Relaxed structures from a DFT study of an O vacancy holding one H in amorphous In-W oxide (In:W = 14:1)

They can include metastable forms and reference structures, such as a clean host or a free molecule. Learned potentials proposed many of the starting structures, and made any amorphous part.

A periodic cell (HIn56O95W4, charge +1), relaxed in r2SCAN:
156
Lattice="12.7187 0 0 0 12.7187 0 0 0 12.7187" pbc="T T T"
In 10.632 5.218 0.023
In 12.377 11.627 0.038
In 5.148 1.311 0.129
In 12.155 8.037 0.278
O 9.29 11.982 0.316
In 7.542 6.896 0.474
O 6.481 12.233 0.632
O 5.68 7.818 0.671
In 9.478 9.769 0.741
In 2.33 6.812 0.782
In 3.242 10.94 0.922
In 7.7 3.43 1.004
In 4.587 4.554 0.951
O 3.423 0.509 1.096
O 0.039 3.247 1.088
O 2.994 8.796 1.124
O 9.675 1.904 1.162
In 1.796 2.052 1.246
O 11.802 0.468 1.278
O 10.49 8.048 1.444
O 6.469 5.231 1.469
O 5.65 2.693 1.629
O 2.902 3.673 1.835
O 0.524 6.55 1.844
W 9.864 0.216 1.865
O 10.529 5.049 2.081
O 7.802 10.133 2.107
O 10.597 11.048 2.085
O 5.115 10.383 2.243
O 3.748 6.142 2.263
W 6.539 11.502 2.297
In 4.492 8.185 2.395
O 8.003 7.318 2.533
O 8.199 0.085 2.67
In 12.496 4.567 2.814
O 2.519 11.307 2.84
O 5.582 0.156 3.147
O 7.871 3.26 3.1
O 1.496 1.364 3.164
In 10.026 6.881 3.18
In 3.385 0.362 3.398
In 6.729 5.789 3.488
O 10.42 0.493 3.645
In 6.016 2.353 3.66
O 0.091 9.087 3.67
In 3.298 4.244 3.803
In 11.138 10.267 3.905
In 12.419 1.1 4.025
O 11.578 3.065 4.004
In 0.898 7.207 3.973
O 5.727 7.71 4.033
In 7.6 8.916 4.064
O 3.893 2.222 4.238
In 9.577 3.673 4.211
O 2.751 8.473 4.197
O 11.697 6.14 4.292
O 9.783 8.696 4.348
O 7.188 11.097 4.308
O 1.537 5.151 4.359
In 1.589 10.37 4.355
O 5.367 4.479 4.504
O 8.608 5.604 4.466
O 12.594 11.743 4.552
In 8.809 12.584 4.987
O 6.107 1.464 5.521
O 3.814 12.296 5.48
O 9.009 1.986 5.573
In 4.214 8.201 5.63
O 10.12 11.058 5.615
In 5.855 11.774 5.885
O 7.84 8.078 6.053
O 5.528 9.719 6.072
O 12.522 1.301 6.189
O 0.667 7.125 6.223
In 4.099 1.58 6.348
O 10.158 4.34 6.286
In 11.68 5.778 6.439
O 3.883 6.258 6.415
O 3.024 3.555 6.486
In 8.488 6.002 6.537
O 1.342 10.707 6.471
In 9.739 9.112 6.608
In 1.945 5.431 6.702
In 12.051 11.779 6.722
O 7.628 12.561 6.704
In 10.741 2.335 6.778
In 5.093 4.559 6.771
In 7.376 2.205 7.019
O 7.186 4.479 7.109
O 0.281 4.158 7.218
O 10.175 7.066 7.222
In 1.321 2.327 7.26
In 0.94 8.813 7.442
O 3.087 8.965 7.429
O 11.645 9.691 7.439
In 3.115 11.313 7.449
O 10.431 0.298 7.608
O 2.622 0.776 7.743
H 5.376 7.673 7.675
In 6.659 8.958 7.679
O 5.339 2.616 7.783
O 8.384 10.067 8.047
O 5.096 11.752 7.969
O 7.638 7.003 8.528
In 8.572 12.224 8.482
O 2.036 6.39 8.625
In 3.847 7.328 8.646
O 10.659 2.757 8.813
O 5.257 5.569 8.845
O 11.977 5.909 8.897
O 12.664 11.885 8.908
O 7.93 1.601 8.953
O 0.531 2.019 9.202
In 12.274 3.907 9.482
In 10.196 6.754 9.472
In 11.205 0.649 9.6
O 3.332 3.457 9.555
O 8.884 5.171 9.649
W 6.93 5.678 9.594
O 0.657 8.914 9.572
In 11.559 10.104 9.645
O 2.788 11.34 9.632
O 6.202 9.407 9.813
In 1.534 0.284 9.88
In 5.433 2.451 9.862
O 10.043 8.695 9.858
O 9.987 11.497 9.981
O 6.919 3.871 10.114
In 5.155 11.492 10.051
In 9.006 3.094 10.152
In 0.709 6.773 10.217
In 8.319 9.776 10.279
O 7.34 11.748 10.302
O 3.631 8.083 10.538
O 4.906 0.727 10.81
O 1.127 4.682 10.759
In 2.282 9.638 10.923
O 9.852 1.4 11.12
O 6.586 6.587 11.07
W 2.717 3.79 11.167
O 11.045 3.749 11.322
O 12.539 0.505 11.353
O 11.437 6.675 11.511
In 5.351 8.65 11.596
In 8.121 0.321 11.683
O 2.019 2.245 11.79
O 4.34 10.515 11.817
O 4.513 3.279 11.876
O 1.238 7.823 11.972
O 11.432 9.909 12.15
O 7.18 2.071 12.167
O 3.175 5.36 12.169
O 8.143 8.813 12.167
O 1.561 11.005 12.347
In 11.501 2.081 12.535
O 8.583 5.078 12.637

A periodic cell (HIn56O95W4, charge +1), relaxed in HSE06:
156
Lattice="12.7187 0 0 0 12.7187 0 0 0 12.7187" pbc="T T T"
In 5.145 1.349 0.149
In 12.106 8.047 0.228
O 9.273 11.985 0.329
In 7.535 6.916 0.476
O 5.728 7.895 0.63
O 6.484 12.249 0.656
In 2.301 6.881 0.795
In 9.479 9.786 0.756
In 3.234 10.969 0.904
In 7.642 3.471 1.02
In 4.528 4.579 1.041
O 3.436 0.523 1.118
O 0.042 3.208 1.121
O 3.031 8.842 1.079
O 11.8 0.425 1.221
O 9.707 1.871 1.166
In 1.82 2.081 1.325
O 6.431 5.261 1.495
O 10.533 8.117 1.488
O 5.609 2.723 1.667
W 9.883 0.205 1.866
O 0.538 6.551 1.879
O 2.882 3.702 1.978
O 10.546 5.106 2.012
O 7.795 10.134 2.099
O 10.593 11.051 2.097
O 3.745 6.239 2.193
O 5.12 10.406 2.228
In 4.528 8.212 2.342
W 6.548 11.501 2.301
O 8.012 7.312 2.534
O 8.23 0.043 2.709
In 12.464 4.594 2.765
O 2.535 11.288 2.846
O 7.879 3.229 3.089
O 5.616 0.153 3.165
O 1.508 1.318 3.201
In 10.034 6.882 3.16
In 3.414 0.316 3.415
In 6.713 5.802 3.499
O 10.444 0.506 3.628
In 6.02 2.35 3.671
O 0.083 9.081 3.734
In 11.135 10.255 3.897
In 12.419 1.122 4.04
O 11.569 3.087 3.954
In 3.254 4.128 3.971
In 0.904 7.203 3.987
O 5.724 7.73 4.009
In 7.613 8.898 4.057
In 9.568 3.638 4.222
O 2.731 8.485 4.224
O 3.906 2.146 4.279
O 11.696 6.128 4.275
O 9.78 8.681 4.348
O 7.154 11.037 4.305
O 1.576 5.194 4.437
O 8.6 5.572 4.449
In 1.575 10.373 4.352
O 5.348 4.478 4.507
O 12.579 11.749 4.566
In 8.802 12.57 4.96
O 6.126 1.508 5.536
O 3.87 12.247 5.489
O 9.015 1.96 5.569
In 4.207 8.194 5.617
O 10.1 11.043 5.582
In 5.87 11.695 5.905
O 7.842 8.049 6.051
O 12.507 1.339 6.184
O 0.644 7.128 6.245
O 5.517 9.668 6.156
O 10.167 4.304 6.285
In 4.14 1.535 6.369
O 3.04 3.571 6.426
In 11.685 5.746 6.403
O 3.911 6.269 6.446
In 8.496 5.982 6.511
O 1.35 10.711 6.464
In 9.735 9.092 6.589
In 1.956 5.469 6.714
In 12.036 11.772 6.697
O 7.62 12.519 6.665
In 10.713 2.297 6.797
In 5.103 4.557 6.774
In 7.373 2.223 7.014
O 7.19 4.468 7.074
In 1.33 2.358 7.212
O 0.31 4.191 7.211
O 10.182 7.032 7.193
In 0.935 8.826 7.416
O 3.072 8.956 7.426
O 11.636 9.688 7.404
In 3.125 11.293 7.438
O 10.43 0.265 7.59
O 2.604 0.775 7.659
In 6.688 8.899 7.71
O 5.326 2.624 7.8
H 5.395 7.636 7.758
O 8.386 10.046 8.034
O 5.079 11.775 7.988
In 8.56 12.203 8.446
O 7.661 6.948 8.531
O 2.052 6.387 8.646
In 3.842 7.342 8.651
O 10.728 2.705 8.826
O 8.049 1.592 8.857
O 5.282 5.541 8.857
O 11.972 5.889 8.923
O 12.623 11.888 8.87
O 0.651 2.083 9.181
In 10.182 6.732 9.434
In 12.303 3.896 9.481
O 0.648 8.922 9.547
In 11.146 0.602 9.603
O 3.329 3.489 9.621
W 6.943 5.64 9.601
In 11.541 10.077 9.59
O 2.747 11.365 9.602
O 8.899 5.134 9.666
In 1.493 0.283 9.771
O 10.037 8.67 9.807
O 6.247 9.416 9.834
In 5.324 2.539 9.885
O 9.981 11.46 9.945
In 9.03 3.059 10.101
O 6.934 3.822 10.091
In 5.185 11.548 10.054
In 0.696 6.785 10.201
In 8.345 9.783 10.288
O 7.362 11.775 10.299
O 3.62 8.127 10.528
O 4.948 0.776 10.822
O 1.113 4.707 10.768
In 2.268 9.67 10.892
O 9.822 1.387 11.115
O 6.601 6.547 11.057
W 2.681 3.831 11.223
O 12.528 0.52 11.289
O 11.062 3.72 11.326
O 11.395 6.677 11.504
In 5.327 8.701 11.576
In 8.095 0.335 11.719
O 4.34 10.567 11.778
O 1.998 2.324 11.891
O 4.485 3.321 11.937
O 1.198 7.827 11.962
O 11.423 9.923 12.122
O 7.169 2.069 12.245
O 3.111 5.361 12.233
O 8.217 8.803 12.16
O 1.56 10.998 12.336
In 11.52 2.071 12.537
O 8.542 5.096 12.668
In 10.583 5.206 12.684
In 12.382 11.633 12.677

A periodic cell (HIn56O95W4, charge -1), relaxed in r2SCAN:
156
Lattice="12.7187 0 0 0 12.7187 0 0 0 12.7187" pbc="T T T"
In 10.573 5.255 0.012
In 5.168 1.394 0.094
In 12.392 11.614 0.112
In 12.143 8.013 0.304
O 9.309 11.985 0.319
In 7.501 6.933 0.546
O 6.515 12.275 0.597
In 2.32 6.896 0.715
O 5.659 7.873 0.655
In 9.479 9.765 0.715
In 3.238 11.024 0.81
In 7.643 3.494 1.044
O 2.963 8.912 1.023
O 3.457 0.537 1.066
O 0.075 3.25 1.067
In 4.51 4.622 1.096
O 9.701 1.88 1.165
In 1.831 2.072 1.242
O 10.373 7.949 1.347
O 11.832 0.471 1.364
O 5.643 2.723 1.647
O 6.425 5.282 1.595
O 0.501 6.614 1.793
W 9.891 0.206 1.873
O 2.855 3.704 1.968
O 10.531 5.017 2.073
O 7.805 10.154 2.084
O 10.622 11.023 2.065
O 3.688 6.297 2.191
O 5.098 10.448 2.184
In 4.438 8.29 2.345
W 6.547 11.531 2.259
O 7.96 7.356 2.592
O 8.223 0.052 2.696
O 2.425 11.313 2.722
In 12.527 4.583 2.78
O 5.605 0.174 3.098
O 7.928 3.134 3.086
O 1.541 1.393 3.182
In 10.005 6.866 3.164
In 3.395 0.277 3.367
In 6.636 5.894 3.624
O 0.114 9.102 3.638
O 10.43 0.47 3.66
In 6.046 2.333 3.654
In 0.904 7.216 3.945
In 11.174 10.291 3.901
In 12.438 1.093 3.996
O 11.622 3.054 3.955
In 3.145 3.99 4.015
O 5.673 7.866 3.998
In 7.635 8.964 4.028
O 3.949 2.075 4.228
In 9.621 3.656 4.156
O 2.757 8.516 4.167
O 1.476 5.165 4.312
O 11.691 6.173 4.263
O 9.823 8.715 4.297
In 1.614 10.391 4.337
O 7.128 11.073 4.312
O 5.293 4.393 4.439
O 8.621 5.564 4.401
O 12.632 11.749 4.553
In 8.796 12.587 4.977
O 3.831 12.159 5.41
O 6.157 1.386 5.5
O 9.027 1.972 5.566
In 4.199 8.218 5.608
O 10.143 11.081 5.605
H 6.451 6.201 5.84
In 5.869 11.729 5.93
O 7.914 8.186 6.019
O 12.473 1.265 6.178
O 10.187 4.325 6.213
O 0.693 7.105 6.214
In 4.129 1.576 6.305
O 2.872 3.515 6.267
O 5.503 9.66 6.306
In 11.687 5.763 6.401
In 8.442 5.998 6.466
O 3.873 6.318 6.514
O 1.356 10.679 6.473
In 5.367 4.774 6.643
In 9.789 9.13 6.572
In 1.939 5.392 6.739
In 12.056 11.788 6.744
O 7.662 12.53 6.724
In 10.736 2.349 6.79
In 7.406 2.209 6.977
In 1.281 2.277 7.249
O 0.247 4.12 7.249
O 10.165 7.047 7.166
O 7.397 4.384 7.34
In 0.947 8.797 7.433
O 11.654 9.696 7.443
In 3.099 11.38 7.437
O 3.124 8.923 7.462
O 2.664 0.81 7.619
O 5.31 2.788 7.601
O 10.411 0.307 7.661
In 6.788 8.885 7.705
O 5.076 11.966 7.947
O 8.465 10.069 8.07
O 7.695 7.023 8.493
In 8.571 12.219 8.514
O 5.317 5.775 8.73
O 1.988 6.326 8.657
In 3.776 7.287 8.658
O 10.578 2.781 8.821
O 11.935 5.871 8.892
O 7.718 1.642 9
O 12.67 11.867 8.971
O 0.49 1.94 9.213
In 10.16 6.759 9.383
In 12.254 3.866 9.494
O 0.662 8.882 9.543
In 11.206 0.651 9.627
In 5.531 2.348 9.623
O 3.466 3.482 9.594
W 6.942 5.695 9.611
O 2.818 11.35 9.592
O 6.207 9.38 9.713
In 11.574 10.092 9.669
O 8.85 5.195 9.767
O 10.072 8.667 9.926
In 5.138 11.538 10.003
O 9.976 11.473 10.021
In 1.496 0.226 10.122
In 8.941 3.092 10.187
O 6.756 3.945 10.173
In 0.652 6.727 10.238
In 8.353 9.792 10.282
O 7.318 11.746 10.306
O 3.671 8.083 10.538
O 1.136 4.62 10.738
O 4.929 0.792 10.778
In 2.283 9.626 10.87
O 9.8 1.39 11.095
O 6.582 6.646 11.05
W 2.76 3.768 11.184
O 10.986 3.747 11.342
O 12.446 0.517 11.433
O 11.47 6.657 11.514
In 5.405 8.691 11.559
In 8.095 0.319 11.713
O 2.026 2.192 11.749
O 4.397 10.555 11.762
O 1.22 7.88 11.923
O 4.421 3.314 12.063
O 1.59 11.205 12.14
O 7.222 2.127 12.174
O 3.119 5.371 12.173
O 8.069 8.865 12.162
O 11.455 9.899 12.196
In 11.488 2.104 12.569
O 8.517 5.135 12.689

A periodic cell (HIn56O95W4, charge -1), relaxed in HSE06:
156
Lattice="12.7187 0 0 0 12.7187 0 0 0 12.7187" pbc="T T T"
O 8.512 5.153 0.017
In 12.39 11.61 0.023
In 5.162 1.423 0.1
In 12.135 8.007 0.327
O 9.29 11.981 0.335
In 7.513 6.951 0.56
O 5.694 7.902 0.631
O 6.519 12.296 0.628
In 2.318 6.942 0.707
In 9.487 9.766 0.744
In 3.246 11.028 0.819
O 3.014 8.923 1.018
O 3.469 0.538 1.076
O 0.083 3.207 1.093
In 7.614 3.516 1.056
In 4.495 4.635 1.119
O 9.728 1.846 1.164
O 11.819 0.413 1.302
In 1.856 2.075 1.266
O 10.384 7.978 1.396
O 6.406 5.298 1.61
O 5.64 2.732 1.661
O 0.516 6.681 1.783
W 9.896 0.187 1.879
O 2.878 3.69 2
O 10.573 5.045 2.045
O 7.796 10.16 2.097
O 10.579 11.027 2.11
O 3.692 6.327 2.153
O 5.122 10.455 2.178
In 4.477 8.289 2.321
W 6.554 11.537 2.272
O 7.957 7.353 2.609
O 8.234 0.036 2.721
In 12.524 4.572 2.77
O 2.494 11.284 2.766
O 5.615 0.169 3.123
O 7.923 3.129 3.083
O 1.531 1.335 3.17
In 10.006 6.862 3.161
In 3.411 0.27 3.383
O 10.44 0.482 3.648
In 6.635 5.893 3.629
In 6.03 2.341 3.658
O 0.105 9.093 3.703
O 11.603 3.051 3.934
In 0.907 7.204 3.941
In 11.172 10.283 3.909
In 12.434 1.1 4.003
In 3.124 3.986 4.04
O 5.666 7.869 3.993
In 7.632 8.958 4.034
O 3.928 2.071 4.242
In 9.611 3.625 4.159
O 1.43 5.138 4.202
O 2.737 8.498 4.2
O 11.686 6.187 4.257
O 9.813 8.716 4.307
In 1.607 10.379 4.339
O 7.11 11.05 4.323
O 5.27 4.401 4.437
O 8.629 5.541 4.385
O 12.625 11.749 4.566
In 8.786 12.579 4.971
O 3.864 12.178 5.448
O 6.15 1.429 5.507
O 9.016 1.953 5.57
In 4.194 8.204 5.611
O 10.133 11.085 5.593
H 6.455 6.208 5.792
O 7.918 8.165 6.024
In 5.865 11.68 5.955
O 12.445 1.282 6.173
O 10.193 4.298 6.202
O 0.716 7.061 6.228
In 4.129 1.58 6.304
O 2.82 3.528 6.253
O 5.513 9.613 6.343
In 11.697 5.731 6.35
In 8.455 5.986 6.436
O 3.872 6.305 6.524
In 9.787 9.117 6.543
O 1.377 10.672 6.467
In 5.377 4.793 6.625
In 12.04 11.789 6.717
O 7.639 12.511 6.71
In 10.704 2.33 6.802
In 1.953 5.398 6.836
In 7.391 2.224 6.963
O 10.184 7.017 7.125
In 1.257 2.296 7.208
O 0.247 4.153 7.253
O 7.391 4.392 7.299
In 0.96 8.788 7.403
O 11.661 9.679 7.384
In 3.091 11.395 7.445
O 3.119 8.898 7.46
O 2.644 0.827 7.608
O 5.279 2.822 7.591
O 10.38 0.302 7.658
In 6.82 8.865 7.726
O 5.064 11.921 7.977
O 8.486 10.057 8.062
O 7.751 7.002 8.503
In 8.55 12.205 8.5
O 5.351 5.84 8.718
O 2.008 6.334 8.72
In 3.777 7.311 8.683
O 10.588 2.768 8.825
O 11.919 5.864 8.942
O 12.636 11.881 8.9
O 7.705 1.661 8.964
O 0.501 1.975 9.171
In 10.125 6.743 9.313
In 12.245 3.865 9.51
O 0.649 8.89 9.511
In 11.169 0.627 9.617
In 5.506 2.382 9.602
O 3.48 3.506 9.637
W 6.952 5.696 9.614
In 11.561 10.07 9.568
O 2.776 11.377 9.596
O 6.271 9.362 9.737
O 8.853 5.168 9.778
O 10.09 8.638 9.899
In 1.469 0.261 9.987
O 9.994 11.437 9.989
In 5.159 11.574 10.026
In 8.936 3.065 10.158
O 6.74 3.955 10.155
In 0.621 6.734 10.261
In 8.39 9.786 10.296
O 7.346 11.758 10.309
O 3.682 8.152 10.533
O 1.131 4.621 10.738
O 4.974 0.829 10.78
In 2.25 9.643 10.855
O 6.61 6.631 11.045
O 9.773 1.367 11.07
W 2.75 3.798 11.21
O 12.463 0.519 11.369
O 10.993 3.708 11.361
O 11.491 6.643 11.569
In 5.403 8.737 11.559
In 8.079 0.328 11.745
O 2.027 2.244 11.788
O 4.426 10.602 11.76
O 1.211 7.905 11.913
O 4.405 3.344 12.103
O 7.227 2.138 12.206
O 3.089 5.387 12.19
O 8.123 8.861 12.171
O 1.59 11.137 12.198
O 11.434 9.886 12.259
In 11.51 2.08 12.575
In 10.561 5.233 12.711

A periodic cell (HIn56O95W4, charge +1), relaxed in r2SCAN:
156
Lattice="12.7187 0 0 0 12.7187 0 0 0 12.7187" pbc="T T T"
In 11.855 8.106 0.031
In 12.199 11.693 0.041
In 5.124 1.131 0.089
O 9.329 11.978 0.246
In 7.451 7.027 0.491
O 6.252 11.999 0.656
In 2.255 6.619 0.773
O 5.675 7.937 0.837
In 9.363 9.83 0.822
In 7.708 3.137 0.911
In 4.725 4.522 0.866
O 3.056 8.651 0.938
O 0.11 3.249 1.042
In 3.082 10.923 1.031
O 3.352 0.478 1.087
O 9.663 1.956 1.148
In 1.843 2.061 1.163
O 11.734 0.508 1.319
O 6.674 5.181 1.315
O 5.702 2.594 1.547
O 10.672 8.356 1.675
O 3.022 3.625 1.758
W 9.72 0.259 1.857
O 10.464 5.154 1.989
O 0.697 6.308 2.095
O 3.814 6.051 2.226
O 7.691 10.081 2.21
O 10.448 11.119 2.167
O 8.007 0.183 2.373
O 4.988 10.322 2.449
W 6.403 11.458 2.358
O 8.065 7.294 2.5
In 4.385 8.112 2.479
In 12.392 4.558 2.688
O 2.419 11.34 2.916
O 5.455 0.165 3.13
O 1.459 1.419 3.113
O 7.852 3.22 3.056
In 10.067 6.929 3.192
In 3.308 0.412 3.431
In 6.83 5.693 3.408
O 10.254 0.556 3.638
In 6.002 2.314 3.635
In 3.367 4.301 3.708
In 12.354 1.088 3.913
O 11.539 3.053 3.852
In 11.054 10.214 3.911
O 5.745 7.577 3.999
O 0.035 9.038 3.955
In 0.947 7.17 4.052
O 2.79 8.515 4.119
In 7.496 8.873 4.149
In 9.553 3.596 4.178
O 3.863 2.257 4.269
O 11.748 6.108 4.287
O 7.276 11.361 4.299
O 5.448 4.413 4.423
O 8.706 5.548 4.401
O 9.672 8.683 4.441
In 1.492 10.412 4.421
O 12.482 11.774 4.513
O 1.891 5.339 4.664
In 8.857 12.592 5.113
O 6.123 1.449 5.516
O 3.815 12.305 5.504
O 9.028 1.996 5.616
In 4.248 8.36 5.559
O 5.843 9.677 5.677
O 10.106 11.019 5.683
In 5.872 11.788 5.898
O 12.536 1.411 6.112
O 7.838 7.796 6.121
O 10.303 4.342 6.223
O 4.274 6.299 6.309
O 0.731 7.186 6.317
In 4.14 1.607 6.366
In 11.802 5.809 6.423
In 8.651 5.823 6.5
O 1.252 10.824 6.495
O 3.186 3.624 6.592
In 5.265 4.374 6.75
In 9.715 9.046 6.699
In 12.001 11.827 6.727
In 10.761 2.369 6.811
In 2.163 5.541 6.785
O 7.613 12.601 6.805
O 7.325 4.31 6.934
In 7.437 2.093 7.089
In 1.337 2.428 7.194
H 4.652 6.551 7.174
O 0.43 4.328 7.308
O 10.245 7.006 7.259
O 3.097 9.162 7.279
In 3.043 11.456 7.436
In 6.56 8.725 7.516
In 0.899 8.915 7.469
O 11.607 9.737 7.49
O 10.41 0.354 7.566
O 2.624 0.877 7.718
O 5.457 2.488 7.867
O 5.082 11.522 7.941
O 8.194 9.974 7.963
O 2.529 6.638 8.509
In 8.575 12.036 8.485
O 5.503 5.778 8.661
O 10.666 2.907 8.824
In 4.166 8.006 8.807
O 12.653 11.98 8.922
O 7.655 7.399 9.05
O 7.908 1.521 9.144
O 0.494 2.106 9.121
O 12.185 6.135 9.13
O 3.475 3.511 9.447
In 12.386 4.058 9.489
O 8.902 5.298 9.456
In 10.286 6.88 9.523
In 11.245 0.812 9.558
O 0.632 9.016 9.612
O 2.728 11.491 9.612
W 6.981 5.776 9.716
O 9.946 8.869 9.704
In 11.475 10.249 9.682
In 1.567 0.497 9.917
In 5.869 2.191 9.959
O 6.962 3.938 10.019
O 9.991 11.787 10.004
In 1.24 6.862 10.121
In 5.119 11.405 10.077
O 5.747 9.267 10.163
In 7.967 9.364 10.222
In 9.074 3.265 10.274
O 7.316 11.485 10.264
O 3.174 8.166 10.634
O 4.789 0.635 10.745
O 1.378 4.75 10.652
In 2.075 9.951 10.901
W 2.919 3.757 11.062
O 9.966 1.543 11.153
O 11.342 3.834 11.315
O 6.491 6.395 11.302
In 8.364 0.193 11.378
O 12.594 0.546 11.374
O 2.116 2.204 11.614
O 10.601 6.853 11.667
O 4.632 3.222 11.824
O 4.033 10.647 11.886
O 7.088 1.727 12.004
In 4.753 8.673 11.968
O 11.3 10.006 12
O 3.349 5.372 12.123
O 0.916 7.439 12.087
O 8.671 4.258 12.19
O 8.208 8.734 12.221
In 11.545 2.111 12.54
O 1.317 10.832 12.598
In 10.469 5.108 12.672

A periodic cell (HIn56O95W4, charge +1), relaxed in HSE06:
156
Lattice="12.7187 0 0 0 12.7187 0 0 0 12.7187" pbc="T T T"
In 5.14 1.125 0.104
O 9.362 11.905 0.248
In 7.407 7.048 0.5
O 6.225 11.96 0.712
In 2.243 6.643 0.77
O 5.661 7.992 0.834
In 7.711 3.101 0.915
In 4.716 4.516 0.885
O 3.046 8.672 0.942
In 9.267 9.81 0.952
In 3.054 10.959 1.02
O 3.357 0.492 1.093
O 9.67 1.909 1.145
O 0.101 3.187 1.069
In 1.861 2.072 1.196
O 11.705 0.436 1.254
O 6.667 5.188 1.312
O 5.711 2.598 1.557
O 10.669 8.361 1.623
O 3.037 3.62 1.809
W 9.733 0.226 1.864
O 10.497 5.207 1.92
O 0.762 6.257 2.142
O 3.817 6.069 2.202
O 10.397 11.093 2.235
O 8.021 0.138 2.323
O 7.648 10.059 2.329
W 6.371 11.474 2.422
O 8.078 7.283 2.489
In 4.375 8.119 2.478
O 4.988 10.329 2.529
In 12.369 4.557 2.64
O 2.445 11.338 2.929
O 5.431 0.203 3.116
O 1.439 1.368 3.11
O 7.858 3.199 3.051
In 10.083 6.932 3.159
In 3.303 0.419 3.449
In 6.838 5.676 3.39
O 10.256 0.561 3.63
In 5.984 2.336 3.639
In 3.374 4.335 3.724
O 11.518 3.067 3.814
In 12.349 1.114 3.951
O 5.742 7.553 3.982
O 0.042 9.044 3.954
In 11.057 10.209 3.951
In 0.954 7.17 4.059
O 2.802 8.52 4.132
In 9.541 3.57 4.187
In 7.495 8.803 4.161
O 3.835 2.268 4.29
O 11.751 6.115 4.267
O 7.244 11.492 4.317
O 5.446 4.422 4.405
O 8.712 5.53 4.373
O 9.674 8.662 4.44
In 1.485 10.419 4.409
O 12.467 11.788 4.547
O 1.952 5.392 4.708
In 8.864 12.604 5.136
O 6.123 1.488 5.513
O 3.856 12.307 5.516
O 9.038 1.994 5.631
In 4.269 8.37 5.553
O 5.894 9.656 5.666
O 10.082 11.008 5.688
In 5.883 11.769 5.94
O 12.535 1.478 6.106
O 7.846 7.767 6.134
O 10.31 4.336 6.212
O 4.312 6.324 6.339
O 0.716 7.195 6.321
In 4.148 1.621 6.356
In 11.806 5.805 6.387
In 8.659 5.803 6.466
O 1.264 10.823 6.48
O 3.197 3.656 6.625
In 9.709 9.03 6.708
In 11.996 11.817 6.727
In 10.759 2.377 6.829
In 5.266 4.384 6.759
In 2.177 5.574 6.808
O 7.608 12.617 6.826
O 7.321 4.311 6.9
In 7.429 2.103 7.08
In 1.345 2.471 7.18
H 4.704 6.572 7.195
O 10.245 6.981 7.243
O 0.438 4.367 7.305
O 3.111 9.181 7.254
In 3.046 11.475 7.422
O 10.416 0.358 7.542
In 6.572 8.69 7.532
In 0.919 8.922 7.45
O 11.612 9.727 7.464
O 2.609 0.893 7.655
O 5.457 2.495 7.852
O 8.188 9.962 7.953
O 5.071 11.514 7.961
O 2.527 6.687 8.511
In 8.565 12.025 8.488
O 5.53 5.766 8.673
O 10.673 2.899 8.839
In 4.159 8.051 8.801
O 12.633 11.99 8.878
O 7.899 1.559 9.126
O 0.515 2.133 9.094
O 7.662 7.385 9.093
O 12.168 6.128 9.183
In 11.221 0.804 9.539
O 3.535 3.448 9.504
In 12.389 4.06 9.505
O 8.882 5.266 9.46
In 10.257 6.86 9.495
O 0.659 9.027 9.576
In 11.472 10.23 9.635
O 2.704 11.53 9.588
W 6.983 5.764 9.737
O 9.937 8.852 9.673
In 1.522 0.495 9.853
In 5.842 2.2 9.935
O 6.934 3.932 10.048
O 10.002 11.778 9.962
In 1.233 6.873 10.118
In 5.153 11.412 10.087
O 5.776 9.3 10.22
In 9.036 3.218 10.255
In 7.981 9.357 10.251
O 7.35 11.49 10.268
O 1.428 4.752 10.585
O 3.175 8.213 10.631
O 4.842 0.631 10.757
In 2.073 9.992 10.87
O 9.961 1.521 11.142
W 2.924 3.75 11.084
O 12.586 0.557 11.315
O 11.393 3.812 11.342
O 6.505 6.376 11.32
In 8.385 0.162 11.423
O 10.524 6.835 11.632
O 2.096 2.243 11.657
O 4.617 3.214 11.876
O 11.411 10.001 11.853
O 4.014 10.683 11.88
O 7.106 1.678 12.047
In 4.728 8.724 11.979
O 0.856 7.378 12.092
O 8.683 4.175 12.181
O 3.323 5.352 12.152
O 8.22 8.744 12.256
In 11.545 2.086 12.535
In 10.441 5.091 12.617
In 11.777 8.115 12.647
O 1.331 10.875 12.563
In 12.193 11.687 12.661
